Relaxed structures from a DFT study of Cl on O's site in a stack of monoclinic ZrO2(010) between TiN(001) electrodes with 5.5 more O per nm²

They can include metastable forms and reference structures, such as a clean host or a free molecule. Learned potentials proposed many of the starting structures, and made any amorphous part.

A periodic cell (ClN60O123Ti60Zr56), relaxed in r2SCAN:
300
Lattice="10.6607 0 0 3.6445 10.1684 0 0.5174 -0.2549 30.6042" pbc="T T T"
Ti 5.852 7.707 0.021
Ti 8.305 9.281 0.013
N 11.268 2.246 0.117
N 11.966 6.4 0.145
Ti 9.877 6.653 0.078
N 6.129 9.845 0.119
N 8.945 0.424 0.207
N 4.844 1.316 0.154
N 7.22 3.036 0.166
N 3.064 3.897 0.201
N 5.422 5.626 0.194
N 7.853 7.238 0.236
N 3.69 8.146 0.197
N 10.238 8.946 0.235
N 9.577 4.694 0.258
Ti 11.335 2.154 2.147
N 0.372 0.086 2.227
Ti 8.987 0.502 2.21
N 6.891 0.924 2.202
Ti 4.804 1.353 2.189
N 2.744 1.766 2.199
N 9.271 2.592 2.198
Ti 7.214 3.023 2.223
N 5.127 3.471 2.173
Ti 3.046 3.835 2.231
N 11.665 4.292 2.172
N 7.507 5.144 2.226
N 3.377 6.028 2.187
N 9.911 6.822 2.219
N 5.771 7.723 2.196
Ti 3.698 8.196 2.223
N 12.289 8.54 2.198
N 8.158 9.391 2.169
Ti 6.066 9.888 2.188
Ti 9.589 4.67 2.262
Ti 5.433 5.586 2.262
Ti 11.981 6.415 2.254
Ti 7.844 7.252 2.277
Ti 10.236 8.984 2.271
N 4.814 1.345 4.318
Ti 2.745 1.76 4.333
N 11.346 2.188 4.322
Ti 9.284 2.601 4.344
N 7.208 3.038 4.327
Ti 5.125 3.458 4.327
N 3.062 3.884 4.331
Ti 11.672 4.281 4.306
Ti 7.512 5.144 4.349
N 5.445 5.594 4.34
Ti 3.376 6.014 4.307
N 11.973 6.419 4.337
Ti 9.904 6.833 4.345
Ti 5.758 7.727 4.32
N 3.692 8.139 4.347
N 10.215 8.967 4.346
Ti 8.146 9.407 4.288
N 6.075 9.829 4.323
Ti 0.358 0.097 4.379
N 8.957 0.504 4.351
Ti 6.893 0.926 4.351
N 9.593 4.715 4.352
N 7.831 7.276 4.357
Ti 12.288 8.559 4.355
Ti 4.802 1.312 6.439
N 2.755 1.766 6.45
Ti 7.234 3.033 6.424
N 5.144 3.471 6.447
Ti 3.05 3.89 6.443
Ti 9.602 4.684 6.442
Ti 5.427 5.629 6.425
Ti 11.994 6.402 6.423
Ti 7.81 7.314 6.434
Ti 10.183 8.989 6.432
N 0.34 0.088 6.513
Ti 8.95 0.546 6.462
N 6.886 0.929 6.485
Ti 11.349 2.21 6.484
N 9.284 2.61 6.493
N 11.667 4.305 6.502
N 7.519 5.164 6.465
N 3.375 6.018 6.491
N 9.895 6.838 6.487
N 5.748 7.722 6.49
Ti 3.695 8.117 6.45
N 12.277 8.563 6.497
N 8.136 9.399 6.458
Ti 6.079 9.829 6.476
N 4.861 1.419 8.407
N 3.123 3.851 8.433
N 5.467 5.58 8.424
N 11.956 6.485 8.416
N 5.968 9.835 8.432
N 11.393 2.176 8.473
N 7.22 3.042 8.51
N 9.566 4.701 8.464
N 7.847 7.292 8.508
N 10.183 8.959 8.466
N 8.921 0.561 8.602
Ti 5.15 3.485 8.566
Ti 9.921 6.755 8.638
N 3.665 8.124 8.581
Ti 0.313 0.158 8.717
Ti 6.891 0.979 8.664
Ti 7.458 5.178 8.709
Ti 12.242 8.509 8.672
Ti 5.717 7.769 8.79
Ti 11.749 4.266 8.94
Ti 3.339 6.017 8.896
Ti 2.881 1.657 9.008
Ti 9.314 2.712 9.034
Ti 8.268 9.233 9.022
O 3.7 0.41 10.263
O 2.081 5.181 10.319
O 5.079 3.412 10.52
O 10.653 3.584 10.468
O 7.456 5.082 10.537
O 10.129 6.277 10.511
O 6.092 8.157 10.539
O 10.722 0.564 10.633
O 6.784 0.836 10.596
O 4.312 6.139 10.585
O 12.001 8.603 10.574
O 2.459 2.52 10.674
O 8.921 8.634 10.747
O 8.546 2.538 10.939
Zr 8.762 0.303 11.475
Zr 3.52 4.435 11.527
Zr 9.117 4.675 11.546
Zr 6.401 2.523 11.831
Zr 11.504 2.177 11.921
Zr 10.562 7.634 11.96
Zr 7.814 9.789 11.96
Zr 5.199 7.258 12.109
O 4.846 1.308 12.789
O 9.08 6.302 12.848
O 10.024 1.113 12.987
O 3.65 6.087 12.952
O 2.127 0.976 13.105
O 7.446 1.145 13.147
O 2.247 3.6 13.053
O 10.317 3.647 13.099
O 4.972 3.707 13.095
O 7.65 3.742 13.076
O 4.111 8.621 13.135
O 12.014 8.907 13.054
O 6.707 8.634 13.189
O 6.399 6.217 13.344
O 11.622 6.35 13.287
O 9.367 8.839 13.256
Zr 3.537 2.286 14.08
Zr 13.267 7.436 14.066
Zr 8.9 2.349 14.16
Zr 8.032 7.343 14.227
Zr 6.187 4.624 14.536
Zr 11.531 4.653 14.552
Zr 5.294 9.65 14.57
Zr 10.711 9.753 14.635
O 3.318 0.637 15.338
O 8.686 0.69 15.431
O 7.859 5.708 15.418
O 2.459 5.784 15.377
O 4.682 3.283 15.612
O 7.394 3.245 15.672
O 10.092 3.245 15.683
O 2.078 3.252 15.663
O 3.871 8.323 15.679
O 6.543 8.327 15.73
O 11.871 8.362 15.733
O 5.89 0.775 15.784
O 9.235 8.339 15.766
O 0.702 0.656 15.955
O 5.206 5.703 16.011
O 10.522 5.715 15.998
Zr 3.455 4.677 16.726
Zr 7.983 9.72 16.732
Zr 8.861 4.584 16.79
Zr 13.364 9.692 16.785
Zr 5.975 2.513 17.015
Zr 11.537 2.318 17.198
Zr 5.338 7.395 17.207
Zr 10.669 7.366 17.232
O 4.525 1.246 17.932
O 3.621 6.319 17.925
O 8.963 6.26 17.96
Cl 7.34 0.846 18.115
O 9.968 1.195 18.052
O 2.282 3.688 18.249
O 7.598 3.585 18.282
O 10.294 3.696 18.347
O 4.912 3.758 18.303
O 12.17 8.655 18.314
O 4.151 8.777 18.327
O 6.806 8.763 18.261
O 9.459 8.7 18.425
O 1.89 1.195 18.599
O 6.292 6.279 18.659
O 11.621 6.261 18.685
Zr 3.524 2.306 19.378
Zr 8.976 2.331 19.449
Zr 7.998 7.358 19.388
Zr 13.394 7.355 19.404
Zr 6.253 4.563 19.828
Zr 11.591 4.589 19.845
Zr 5.4 9.675 19.818
Zr 10.726 9.42 19.987
O 8.748 0.537 20.539
O 3.469 0.576 20.54
O 2.668 5.618 20.529
O 7.974 5.615 20.536
O 7.5 3.141 20.942
O 2.16 3.171 20.942
O 4.837 3.17 20.852
O 10.158 3.183 20.893
O 3.969 8.276 20.881
O 6.618 8.265 20.928
O 9.282 8.182 20.953
O 11.978 8.172 21.007
O 6.134 0.532 21.218
O 0.769 0.604 21.233
O 5.327 5.638 21.297
O 10.644 5.627 21.332
Zr 3.611 4.549 22.015
Zr 8.916 4.563 22.045
Zr 8.041 9.637 22.005
Zr 13.413 9.664 22.016
Zr 6.221 2.271 22.435
Zr 11.552 2.305 22.457
Zr 10.68 7.317 22.523
Zr 5.363 7.358 22.457
O 4.527 1.173 23.138
O 9.843 1.19 23.199
O 3.637 6.272 23.15
O 8.955 6.262 23.194
O 5.016 3.65 23.539
O 2.34 3.678 23.502
O 7.674 3.661 23.535
O 10.338 3.68 23.548
O 4.113 8.744 23.527
O 6.779 8.732 23.475
O 12.115 8.752 23.49
O 9.441 8.741 23.558
O 1.867 1.179 23.792
O 7.192 1.206 23.852
O 6.282 6.262 23.929
O 11.665 6.254 23.916
Zr 3.554 2.263 24.599
Zr 7.973 7.347 24.648
Zr 13.336 7.337 24.616
Zr 8.911 2.298 24.666
Zr 5.328 9.695 25.036
Zr 10.694 9.681 25.001
Zr 6.293 4.532 25.119
Zr 11.632 4.574 25.123
O 3.363 0.568 25.734
O 7.939 5.682 25.838
O 8.658 0.666 25.881
O 2.648 5.647 25.891
O 2.22 3.124 26.147
O 4.855 3.103 26.076
O 10.234 3.242 26.07
O 3.868 8.272 26.058
O 9.217 8.254 26.112
O 11.908 8.347 26.097
O 6.512 8.3 26.176
O 5.897 0.511 26.349
O 11.267 0.651 26.308
O 7.542 3.199 26.298
O 10.599 5.803 26.423
O 5.227 5.575 26.476
Zr 7.907 9.617 27.247
Zr 3.645 4.383 27.313
Zr 9.105 4.651 27.3
Zr 13.335 9.647 27.263
Zr 5.14 7.308 27.549
Zr 6.227 2.088 27.577
Zr 10.608 7.626 27.622
Zr 11.582 2.227 27.663
O 4.445 1.12 28.375
O 4.229 8.91 28.463
O 10.044 3.294 28.596
O 2.072 3.775 28.632
O 12.279 8.373 28.65
O 2.104 0.786 28.669
O 7.459 0.949 28.697
O 10.223 0.956 28.698
O 5.282 3.501 28.701
O 3.916 5.977 28.673
O 9.175 8.781 28.68
O 7.774 4.818 28.768
O 10.142 6.142 28.823
O 6.607 7.633 28.79
Ti 0.771 -0.13 29.981
Ti 3.361 1.228 30.066
Ti 9.811 2.386 30.28
Ti 7.404 0.761 30.5
Ti 12.307 4.015 30.541
Ti 7.966 4.882 30.534
Ti 5.528 3.331 30.597
Ti 3.9 5.894 30.594
Ti 12.69 8.299 30.58

A periodic cell (ClN60O123Ti60Zr56), relaxed in r2SCAN:
300
Lattice="10.6607 0 0 3.6445 10.1684 0 0.5174 -0.2549 30.6042" pbc="T T T"
Ti 5.853 7.712 0.021
Ti 8.303 9.286 0.018
N 11.268 2.25 0.12
N 11.965 6.403 0.149
Ti 9.877 6.657 0.084
N 6.13 9.847 0.125
N 8.944 0.425 0.212
N 4.843 1.32 0.158
N 7.219 3.04 0.169
N 3.062 3.901 0.204
N 5.421 5.63 0.196
N 7.852 7.242 0.24
N 3.69 8.147 0.201
N 10.237 8.949 0.241
N 9.577 4.697 0.263
Ti 11.335 2.157 2.149
N 0.372 0.09 2.228
Ti 8.987 0.505 2.212
N 6.89 0.928 2.205
Ti 4.803 1.357 2.192
N 2.744 1.77 2.2
N 9.271 2.595 2.199
Ti 7.213 3.027 2.225
N 5.126 3.475 2.175
Ti 3.046 3.84 2.233
N 11.664 4.295 2.175
N 7.506 5.147 2.227
N 3.376 6.031 2.189
N 9.91 6.825 2.222
N 5.77 7.727 2.198
Ti 3.697 8.199 2.224
N 12.288 8.543 2.202
N 8.158 9.395 2.173
Ti 6.065 9.891 2.189
Ti 9.589 4.674 2.264
Ti 5.431 5.59 2.264
Ti 11.981 6.419 2.256
Ti 7.842 7.255 2.28
Ti 10.236 8.987 2.274
N 4.813 1.348 4.319
Ti 2.744 1.764 4.333
N 11.346 2.192 4.322
Ti 9.283 2.605 4.346
N 7.207 3.042 4.327
Ti 5.124 3.461 4.327
N 3.062 3.888 4.331
Ti 11.671 4.285 4.308
Ti 7.512 5.148 4.349
N 5.445 5.598 4.339
Ti 3.376 6.018 4.308
N 11.972 6.422 4.337
Ti 9.903 6.837 4.346
Ti 5.757 7.732 4.321
N 3.691 8.143 4.347
N 10.214 8.971 4.347
Ti 8.145 9.411 4.289
N 6.075 9.833 4.323
Ti 0.357 0.101 4.379
N 8.956 0.508 4.352
Ti 6.892 0.93 4.352
N 9.592 4.718 4.353
N 7.83 7.28 4.357
Ti 12.287 8.563 4.357
Ti 4.802 1.315 6.438
N 2.755 1.77 6.448
Ti 7.234 3.035 6.423
N 5.143 3.474 6.444
Ti 3.049 3.894 6.442
Ti 9.601 4.687 6.441
Ti 5.427 5.632 6.421
Ti 11.993 6.406 6.421
Ti 7.81 7.319 6.431
Ti 3.694 8.122 6.448
Ti 10.182 8.994 6.431
N 0.34 0.092 6.512
Ti 8.949 0.55 6.461
N 6.885 0.932 6.485
Ti 11.348 2.213 6.483
N 9.284 2.613 6.495
N 11.667 4.309 6.503
N 7.518 5.167 6.463
N 3.374 6.022 6.491
N 9.894 6.843 6.486
N 5.748 7.726 6.488
N 12.277 8.568 6.495
N 8.135 9.402 6.457
Ti 6.079 9.834 6.474
N 4.859 1.421 8.406
N 3.124 3.854 8.431
N 5.469 5.582 8.417
N 11.955 6.492 8.411
N 5.968 9.841 8.429
N 11.393 2.18 8.471
N 7.22 3.044 8.508
N 9.563 4.707 8.462
N 7.848 7.294 8.504
N 10.181 8.963 8.465
N 8.92 0.564 8.602
Ti 5.149 3.49 8.558
Ti 9.92 6.763 8.632
N 3.664 8.128 8.576
Ti 0.315 0.162 8.712
Ti 6.889 0.981 8.659
Ti 7.459 5.182 8.703
Ti 12.242 8.514 8.667
Ti 5.716 7.767 8.775
Ti 11.745 4.275 8.93
Ti 3.336 6.023 8.885
Ti 2.882 1.659 9.007
Ti 9.313 2.715 9.025
Ti 8.263 9.234 9.021
O 3.698 0.409 10.265
O 2.075 5.188 10.31
O 5.08 3.417 10.509
O 10.653 3.591 10.459
O 7.453 5.085 10.532
O 10.135 6.284 10.504
O 6.095 8.154 10.52
O 10.722 0.566 10.627
O 6.785 0.838 10.597
O 4.311 6.142 10.567
O 12.005 8.606 10.572
O 2.464 2.523 10.675
O 8.926 8.637 10.744
O 8.549 2.54 10.934
Zr 8.764 0.308 11.466
Zr 3.517 4.44 11.51
Zr 9.119 4.685 11.534
Zr 6.406 2.537 11.814
Zr 11.498 2.189 11.909
Zr 10.569 7.638 11.954
Zr 7.838 9.802 11.96
Zr 5.203 7.266 12.09
O 4.857 1.333 12.773
O 9.076 6.319 12.827
O 3.647 6.1 12.922
O 10.02 1.122 12.973
O 2.238 3.618 13.042
O 2.105 0.998 13.108
O 4.967 3.728 13.075
O 10.314 3.659 13.091
O 7.65 3.753 13.057
O 4.126 8.628 13.13
O 12.027 8.909 13.055
O 7.436 1.152 13.161
O 6.713 8.638 13.163
O 9.384 8.858 13.25
O 6.39 6.23 13.34
O 11.615 6.358 13.299
Zr 3.536 2.301 14.058
Zr 8.904 2.36 14.142
Zr 13.286 7.427 14.061
Zr 8.037 7.353 14.216
Zr 6.195 4.632 14.517
Zr 11.546 4.655 14.55
Zr 5.322 9.648 14.553
Zr 10.743 9.733 14.635
O 3.46 0.555 15.19
O 2.505 5.744 15.338
O 8.728 0.671 15.39
O 7.892 5.692 15.375
O 7.406 3.232 15.636
O 4.716 3.266 15.576
O 2.092 3.218 15.67
O 10.108 3.251 15.668
O 3.889 8.316 15.663
O 6.55 8.312 15.73
O 9.25 8.324 15.734
O 11.896 8.343 15.725
O 0.782 0.628 16.024
O 5.236 5.687 16.031
O 10.572 5.714 16.032
O 6.085 0.67 16.055
Zr 3.475 4.648 16.732
Zr 8.875 4.596 16.783
Zr 7.969 9.71 16.751
Zr 13.355 9.69 16.773
Zr 6.016 2.495 16.961
Zr 11.505 2.334 17.195
Zr 5.31 7.401 17.195
Zr 10.638 7.401 17.216
O 4.212 1.362 17.686
O 9.708 1.266 17.915
O 3.563 6.35 17.876
O 8.926 6.307 17.916
O 7.624 3.632 18.229
O 2.257 3.719 18.238
O 4.913 3.765 18.283
O 4.103 8.802 18.332
O 6.76 8.781 18.254
O 12.084 8.791 18.304
O 10.289 3.718 18.355
O 9.421 8.757 18.412
O 1.704 1.269 18.734
O 6.244 6.303 18.686
O 11.573 6.348 18.734
Cl 6.577 1.341 19.02
Zr 3.502 2.312 19.355
Zr 7.972 7.361 19.391
Zr 13.374 7.377 19.395
Zr 8.943 2.335 19.458
Zr 6.241 4.561 19.82
Zr 11.586 4.605 19.839
Zr 5.39 9.676 19.83
Zr 10.741 9.351 19.989
O 3.559 0.542 20.444
O 8.813 0.497 20.481
O 2.698 5.622 20.482
O 7.992 5.606 20.497
O 4.828 3.162 20.846
O 2.157 3.185 20.944
O 10.157 3.171 20.885
O 9.29 8.137 20.935
O 3.976 8.27 20.871
O 6.626 8.263 20.941
O 7.505 3.178 20.999
O 12.007 8.14 21.026
O 0.831 0.565 21.32
O 5.345 5.624 21.313
O 10.663 5.609 21.362
O 6.258 0.375 21.48
Zr 3.61 4.546 22.008
Zr 8.055 9.632 22.022
Zr 13.412 9.665 22.027
Zr 8.909 4.561 22.053
Zr 6.219 2.257 22.462
Zr 11.543 2.317 22.463
Zr 10.669 7.314 22.537
Zr 5.358 7.357 22.46
O 4.456 1.202 23.094
O 3.616 6.28 23.132
O 9.788 1.212 23.172
O 8.93 6.267 23.184
O 2.331 3.689 23.501
O 5.005 3.651 23.549
O 4.101 8.742 23.537
O 6.767 8.738 23.481
O 12.099 8.763 23.499
O 7.67 3.669 23.558
O 10.327 3.687 23.559
O 9.416 8.719 23.594
O 1.816 1.212 23.848
O 6.26 6.268 23.947
O 11.648 6.263 23.938
O 7.127 1.255 23.959
Zr 3.54 2.269 24.609
Zr 13.33 7.337 24.62
Zr 8.901 2.302 24.686
Zr 7.959 7.347 24.66
Zr 5.323 9.696 25.043
Zr 10.682 9.674 25.019
Zr 6.29 4.526 25.124
Zr 11.628 4.573 25.131
O 3.378 0.556 25.726
O 7.94 5.675 25.837
O 8.67 0.653 25.883
O 2.654 5.643 25.888
O 4.854 3.096 26.083
O 10.234 3.237 26.081
O 9.204 8.241 26.134
O 3.863 8.267 26.066
O 11.904 8.341 26.108
O 2.219 3.125 26.157
O 6.505 8.297 26.183
O 11.273 0.643 26.332
O 7.543 3.2 26.322
O 5.901 0.488 26.389
O 10.601 5.797 26.437
O 5.23 5.569 26.492
Zr 3.645 4.382 27.319
Zr 9.099 4.65 27.308
Zr 7.892 9.61 27.269
Zr 13.332 9.644 27.273
Zr 6.224 2.084 27.587
Zr 5.136 7.308 27.552
Zr 10.603 7.625 27.629
Zr 11.577 2.227 27.673
O 4.434 1.125 28.384
O 4.226 8.908 28.473
O 10.038 3.294 28.605
O 2.069 3.778 28.639
O 2.102 0.783 28.677
O 7.463 0.95 28.705
O 10.221 0.957 28.707
O 5.28 3.502 28.707
O 3.911 5.978 28.678
O 12.276 8.372 28.659
O 9.175 8.787 28.694
O 7.77 4.829 28.775
O 10.139 6.144 28.833
O 6.61 7.651 28.788
Ti 0.77 -0.129 29.986
Ti 3.358 1.234 30.073
Ti 9.809 2.388 30.288
Ti 7.403 0.761 30.506
Ti 12.305 4.019 30.543
Ti 7.966 4.887 30.539
Ti 5.528 3.334 30.6
Ti 3.899 5.897 30.597
Ti 12.688 8.301 30.583

A periodic cell (ClN60O123Ti60Zr56), relaxed in HSE06:
300
Lattice="10.6607 0 0 3.6445 10.1684 0 0.5174 -0.2549 30.6042" pbc="T T T"
Ti 4.986 3.638 0.024
Ti 3.366 6.169 0.02
Ti 12.14 8.561 0.004
Ti 8.309 9.221 0.027
Ti 9.864 6.646 0.107
Ti 5.824 7.69 0.062
N 6.147 9.844 0.129
N 8.928 0.417 0.22
N 4.845 1.311 0.178
N 11.192 2.297 0.151
N 7.199 3.051 0.199
N 3.047 3.926 0.224
N 5.397 5.634 0.213
N 11.953 6.405 0.168
N 3.667 8.156 0.219
N 9.551 4.7 0.279
N 7.848 7.241 0.26
N 10.225 8.945 0.251
N 0.361 0.092 2.237
Ti 8.96 0.516 2.215
N 6.87 0.937 2.208
Ti 4.801 1.351 2.198
N 2.729 1.768 2.205
Ti 11.294 2.153 2.154
N 9.244 2.605 2.21
N 5.103 3.483 2.178
N 11.649 4.303 2.174
N 7.485 5.157 2.24
N 3.359 6.046 2.191
N 9.899 6.824 2.229
N 5.75 7.733 2.207
Ti 3.68 8.238 2.236
N 12.276 8.548 2.204
N 8.141 9.393 2.173
Ti 6.064 9.918 2.208
Ti 7.207 3.023 2.255
Ti 3.002 3.809 2.261
Ti 9.596 4.671 2.304
Ti 5.389 5.596 2.304
Ti 11.973 6.426 2.286
Ti 7.837 7.262 2.317
Ti 10.215 8.999 2.302
N 8.936 0.512 4.345
N 4.793 1.353 4.326
Ti 2.726 1.756 4.339
N 11.332 2.193 4.317
N 7.183 3.051 4.327
Ti 5.1 3.476 4.321
N 3.05 3.889 4.33
Ti 11.664 4.275 4.31
Ti 7.481 5.161 4.345
Ti 3.372 6.03 4.304
N 11.953 6.421 4.338
Ti 9.881 6.846 4.344
Ti 5.752 7.73 4.319
N 3.673 8.148 4.346
Ti 8.147 9.403 4.291
N 6.055 9.835 4.332
Ti 0.319 0.105 4.383
Ti 6.886 0.931 4.359
Ti 9.261 2.602 4.352
N 9.573 4.722 4.352
N 5.431 5.606 4.351
N 7.817 7.281 4.372
Ti 12.259 8.577 4.356
N 10.201 8.973 4.358
Ti 8.908 0.567 6.439
Ti 4.79 1.312 6.45
N 2.737 1.77 6.425
Ti 7.223 3.046 6.393
N 5.127 3.49 6.435
Ti 3.016 3.886 6.409
Ti 9.61 4.687 6.396
Ti 5.393 5.652 6.398
Ti 11.994 6.398 6.389
Ti 7.801 7.322 6.42
Ti 3.679 8.122 6.429
Ti 10.15 8.984 6.42
N 0.307 0.104 6.495
N 6.859 0.945 6.497
Ti 11.317 2.223 6.453
N 9.26 2.616 6.492
N 11.654 4.307 6.502
N 7.505 5.163 6.459
N 3.359 6.029 6.486
N 9.892 6.83 6.48
N 5.725 7.739 6.505
N 12.265 8.567 6.498
N 8.116 9.408 6.468
Ti 6.082 9.837 6.484
N 4.837 1.498 8.387
N 11.358 2.184 8.442
N 3.111 3.843 8.402
N 9.567 4.702 8.445
N 5.442 5.604 8.413
N 11.953 6.47 8.408
N 5.877 9.893 8.419
N 7.196 3.054 8.493
Ti 5.099 3.529 8.538
N 7.871 7.266 8.501
N 10.184 8.926 8.456
N 8.885 0.585 8.575
Ti 6.898 1.064 8.642
Ti 9.956 6.662 8.622
N 3.642 8.122 8.554
Ti 12.239 8.486 8.65
Ti 0.277 0.212 8.671
Ti 7.45 5.162 8.681
Ti 5.637 7.744 8.752
Ti 11.751 4.24 8.903
Ti 3.319 6.003 8.874
Ti 2.912 1.581 9.018
Ti 9.305 2.73 9
Ti 8.353 9.087 9.027
O 3.783 0.29 10.193
O 2.094 5.101 10.294
O 10.643 3.571 10.443
O 5.066 3.452 10.509
O 7.487 5.081 10.499
O 10.17 6.248 10.511
O 6.06 8.119 10.475
O 10.677 0.582 10.598
O 6.761 0.862 10.576
O 2.451 2.388 10.648
O 4.265 6.174 10.582
O 11.996 8.623 10.552
O 8.976 8.567 10.76
O 8.523 2.552 10.918
Zr 8.739 0.328 11.44
Zr 3.538 4.485 11.538
Zr 9.128 4.673 11.528
Zr 6.397 2.55 11.802
Zr 11.489 2.171 11.887
Zr 7.908 9.788 11.935
Zr 10.596 7.612 11.952
Zr 5.214 7.286 12.085
O 4.827 1.343 12.739
O 9.098 6.316 12.825
O 9.986 1.14 12.93
O 3.682 6.11 12.942
O 2.256 3.619 13.023
O 4.982 3.725 13.083
O 7.65 3.749 13.05
O 10.322 3.654 13.09
O 6.744 8.665 13.133
O 12.037 8.895 13.051
O 2.055 1.033 13.17
O 7.424 1.155 13.151
O 4.153 8.621 13.156
O 9.41 8.848 13.244
O 6.405 6.249 13.338
O 11.649 6.351 13.306
Zr 3.529 2.299 14.054
Zr 8.902 2.359 14.13
Zr 13.302 7.427 14.075
Zr 8.052 7.352 14.202
Zr 6.204 4.646 14.512
Zr 11.556 4.652 14.548
Zr 5.343 9.653 14.565
Zr 10.767 9.729 14.626
O 3.463 0.566 15.204
O 2.51 5.745 15.347
O 8.738 0.67 15.381
O 7.9 5.699 15.37
O 7.4 3.248 15.632
O 4.712 3.273 15.577
O 2.089 3.231 15.669
O 10.102 3.253 15.664
O 3.9 8.324 15.676
O 6.565 8.318 15.724
O 9.264 8.327 15.73
O 11.909 8.353 15.731
O 0.783 0.627 16.027
O 6.082 0.676 16.023
O 5.241 5.689 16.027
O 10.576 5.71 16.027
Zr 3.488 4.656 16.732
Zr 7.992 9.71 16.739
Zr 8.885 4.602 16.776
Zr 13.372 9.695 16.774
Zr 6.013 2.491 16.946
Zr 11.515 2.33 17.195
Zr 5.33 7.397 17.198
Zr 10.654 7.392 17.219
O 4.263 1.339 17.71
O 9.741 1.258 17.926
O 3.6 6.341 17.892
O 8.956 6.299 17.923
O 7.652 3.632 18.231
O 2.282 3.705 18.235
O 6.789 8.767 18.25
O 4.935 3.747 18.28
O 4.13 8.788 18.334
O 12.111 8.774 18.309
O 10.315 3.702 18.357
O 9.454 8.735 18.416
O 1.739 1.259 18.716
O 6.277 6.297 18.677
O 11.609 6.334 18.718
Cl 6.659 1.32 18.968
Zr 3.515 2.304 19.35
Zr 7.989 7.352 19.389
Zr 13.39 7.372 19.394
Zr 8.967 2.333 19.457
Zr 6.261 4.558 19.817
Zr 11.605 4.605 19.839
Zr 5.41 9.677 19.829
Zr 10.757 9.349 19.995
O 3.554 0.546 20.458
O 8.819 0.497 20.497
O 2.697 5.626 20.495
O 7.99 5.608 20.511
O 4.838 3.166 20.839
O 2.166 3.193 20.942
O 10.165 3.177 20.889
O 9.302 8.145 20.936
O 3.987 8.277 20.871
O 6.637 8.271 20.94
O 7.513 3.179 20.993
O 12.015 8.144 21.025
O 0.834 0.568 21.306
O 5.345 5.623 21.302
O 10.661 5.608 21.349
O 6.244 0.39 21.446
Zr 3.626 4.545 22.003
Zr 8.923 4.554 22.049
Zr 8.073 9.633 22.021
Zr 13.438 9.666 22.026
Zr 6.229 2.247 22.462
Zr 11.558 2.309 22.464
Zr 5.375 7.348 22.459
Zr 10.688 7.299 22.534
O 4.485 1.192 23.108
O 3.647 6.269 23.139
O 9.822 1.203 23.179
O 8.962 6.251 23.19
O 2.348 3.673 23.496
O 4.133 8.73 23.535
O 6.8 8.713 23.485
O 12.131 8.741 23.498
O 5.022 3.635 23.551
O 7.685 3.654 23.558
O 10.343 3.67 23.558
O 9.45 8.705 23.58
O 1.84 1.2 23.84
O 7.165 1.232 23.93
O 6.289 6.258 23.941
O 11.669 6.254 23.936
Zr 3.543 2.268 24.605
Zr 7.984 7.324 24.649
Zr 13.35 7.322 24.618
Zr 8.91 2.291 24.677
Zr 5.353 9.692 25.048
Zr 10.724 9.662 25.006
Zr 6.294 4.528 25.131
Zr 11.626 4.573 25.138
O 3.39 0.559 25.719
O 7.941 5.668 25.843
O 8.692 0.641 25.869
O 2.648 5.639 25.889
O 4.837 3.106 26.092
O 10.219 3.239 26.082
O 9.253 8.232 26.108
O 3.889 8.257 26.059
O 11.93 8.335 26.111
O 2.207 3.131 26.162
O 6.54 8.302 26.208
O 11.303 0.629 26.337
O 7.527 3.197 26.327
O 5.935 0.492 26.369
O 5.229 5.565 26.496
O 10.6 5.777 26.456
Zr 7.973 9.596 27.206
Zr 3.633 4.393 27.332
Zr 9.096 4.638 27.32
Zr 13.363 9.626 27.252
Zr 6.192 2.095 27.587
Zr 5.146 7.294 27.569
Zr 10.629 7.611 27.644
Zr 11.574 2.225 27.68
O 4.437 1.057 28.388
O 4.242 8.912 28.474
O 10.047 3.295 28.615
O 2.065 3.778 28.649
O 2.065 0.846 28.742
O 10.207 0.936 28.684
O 7.414 1.005 28.74
O 5.247 3.476 28.725
O 3.914 5.977 28.686
O 12.277 8.392 28.664
O 9.168 8.739 28.68
O 7.803 4.819 28.81
O 6.565 7.575 28.847
O 10.173 6.151 28.857
Ti 0.707 -0.097 29.947
Ti 3.406 1.161 30.077
Ti 9.802 2.493 30.329
Ti 7.383 0.81 30.52
Ti 12.328 4.025 30.553
Ti 7.938 4.908 30.575
